Relaxed crystal structures

Cs2ZrBr6 (Fm-3m), relaxed in r2SCAN+rVV10:
{"group": "Fm-3m", "cell": {"a": 10.786}, "sites": [["Cs", "8c", 0.25, 0.25, 0.25], ["Zr", "4a", 0, 0, 0], ["Br", "24e", 0.2441, 0, 0]]}

Cs2TiCl6 (Fm-3m), relaxed in r2SCAN+rVV10:
{"group": "Fm-3m", "cell": {"a": 10.15}, "sites": [["Cs", "8c", 0.25, 0.25, 0.25], ["Ti", "4a", 0, 0, 0], ["Cl", "24e", 0.2318, 0, 0]]}

K2TiBr6 (Fm-3m), relaxed in r2SCAN+rVV10:
{"group": "Fm-3m", "cell": {"a": 10.275}, "sites": [["K", "8c", 0.25, 0.25, 0.25], ["Ti", "4a", 0, 0, 0], ["Br", "24e", 0.2439, 0, 0]]}

Li2TiBr6 (P-31m), relaxed in r2SCAN+rVV10:
{"group": "P-31m", "cell": {"a": 6.505, "c": 5.932}, "sites": [["Li", "2d", "1/3", "2/3", 0.5], ["Ti", "1a", 0, 0, 0], ["Br", "6k", 0.3186, 0, 0.2398]]}

Na2TiBr6 (P-31m), relaxed in r2SCAN+rVV10:
{"group": "P-31m", "cell": {"a": 6.829, "c": 6.187}, "sites": [["Na", "2d", "1/3", "2/3", 0.5], ["Ti", "1a", 0, 0, 0], ["Br", "6k", 0.3038, 0, 0.2291]]}

Na2TiBr6 (R-3), relaxed in r2SCAN+rVV10:
{"group": "R-3", "cell": {"a": 7.01, "c": 17.898}, "sites": [["Na", "6c", 0, 0, 0.3185], ["Ti", "3a", 0, 0, 0], ["Br", "18f", 0.2768, -0.0274, 0.0827]]}

Li2TiBr6 (P-31m), relaxed in r2SCAN+rVV10:
{"group": "P-31m", "cell": {"a": 6.519, "c": 6.154}, "sites": [["Li", "2c", "1/3", "2/3", 0], ["Ti", "1a", 0, 0, 0], ["Br", "6k", 0.3138, 0, 0.2387]]}

Li2TiCl6 (P-31m), relaxed in r2SCAN+rVV10:
{"group": "P-31m", "cell": {"a": 6.101, "c": 5.556}, "sites": [["Li", "2d", "1/3", "2/3", 0.5], ["Ti", "1a", 0, 0, 0], ["Cl", "6k", 0.3169, 0, 0.2403]]}

Li2TiCl6 (P-31m), relaxed in r2SCAN+rVV10:
{"group": "P-31m", "cell": {"a": 6.15, "c": 5.776}, "sites": [["Li", "2c", "1/3", "2/3", 0], ["Ti", "1a", 0, 0, 0], ["Cl", "6k", 0.3124, 0, 0.2345]]}
